Relaxed point defects in Al2NiO4 (P1)

Each is one defect in a periodic cell, named by the atoms that it adds and removes. Nearby atoms may have rearranged, and its site needn't be the most stable one. Unless it was free, the lattice is the bulk crystal's, which may come from another functional.

One O vacancy (Al32Ni16O63), relaxed in r2SCAN+U:
111
Lattice="-5.6632 -0.0443 -8.0136 -5.702 0.0217 8.0413 -11.3813 11.5047 16.1296" pbc="T T T"
Ni -7.069 -0.018 -5.965
Al -7.131 1.449 -2.943
O -8.567 1.491 -1.85
O -5.634 1.547 -1.896
Al -8.479 1.444 0.05
O -9.915 2.754 -0.026
O -9.918 0.117 0.108
O -4.242 0.135 0.089
O -7.075 0.234 0.069
O -1.396 0.246 0.054
Al -11.362 1.431 0.056
Al -5.693 1.452 0.054
O -7.078 2.716 0.176
Al -9.942 4.268 1.039
O -2.792 1.548 1.942
O -11.377 1.515 1.994
O -8.475 1.539 1.961
O -5.694 1.533 1.988
Al -7.085 2.884 2.04
O -11.414 4.184 2.034
Ni -7.089 0.017 2.063
Al -12.746 2.874 2.065
O -8.484 4.209 2.13
Ni -12.746 5.718 2.103
Al -9.914 1.444 3.022
Al -4.225 1.452 3.013
O -12.856 2.886 3.963
O -7.205 2.897 3.964
Al -8.558 4.333 4.047
O -9.882 5.672 3.973
O -9.909 2.859 4.129
O -4.199 2.863 4.098
Ni -11.371 4.322 4.193
O -12.87 5.685 4.153
Al -7.127 1.462 5.083
Al -12.821 7.199 5.122
O -14.312 4.163 5.876
O -8.773 4.203 5.894
Al -9.943 2.827 6.007
Al -4.258 2.896 6.01
O -5.515 4.22 6.04
Ni -10.122 5.636 6.023
O -5.65 1.546 6.138
Ni -15.608 5.701 6.064
O -8.575 1.53 6.177
O -14.257 7.247 6.213
O -11.338 7.259 6.168
Ni -12.676 4.339 6.971
Ni -7.148 4.328 7.02
O -9.95 2.802 7.975
O -15.609 8.5 8.033
Al -8.502 1.463 8.088
O -9.943 5.865 8.146
O -7.076 5.938 8.111
O -12.739 5.957 8.137
Al -17.056 7.15 8.112
Al -14.166 7.148 8.113
Al -8.499 7.146 8.081
Al -11.377 7.18 8.113
O -7.111 2.749 8.212
O -15.606 5.865 8.172
O -12.79 8.437 8.244
Al -9.97 4.304 9.068
Al -15.629 10.015 9.094
O -14.165 7.271 10.023
O -8.483 7.273 9.997
O -11.446 4.22 10.051
O -8.5 4.238 10.144
Ni -12.774 5.759 10.129
O -17.07 7.265 10.051
O -11.384 7.281 10.052
Al -18.46 8.597 10.108
Al -12.775 8.615 10.108
O -17.126 9.936 10.05
O -14.168 9.958 10.179
Al -15.606 7.198 11.082
Al -9.913 7.204 11.073
O -9.875 5.699 12.001
O -18.557 8.631 12.01
O -12.876 8.636 12.009
O -15.543 11.422 12.044
Ni -11.385 4.331 12.1
Al -8.554 4.348 12.073
Ni -17.053 10.05 12.115
Al -14.217 10.063 12.119
O -12.914 5.703 12.197
O -15.564 8.611 12.17
O -9.876 8.619 12.159
O -18.565 11.44 12.214
Al -12.846 7.22 13.163
O -20.02 9.92 13.965
O -14.337 9.929 13.957
Al -15.646 8.611 14.084
Al -9.969 8.636 14.075
O -16.906 9.945 14.092
O -11.227 9.959 14.08
Ni -15.638 11.459 14.118
O -14.3 7.252 14.237
O -11.345 7.285 14.198
Ni -18.495 10.073 15.156
Ni -12.809 10.074 15.15
O -15.634 8.532 16.061
O -12.812 8.445 16.257
Al -15.653 10.048 17.122
O -17.144 9.974 18.085
O -14.186 9.988 18.196
Ni -17.071 10.077 20.146
Al -14.237 10.099 20.143
O -15.563 11.447 20.064
O -18.584 11.463 20.239
Ni -15.657 11.499 22.144
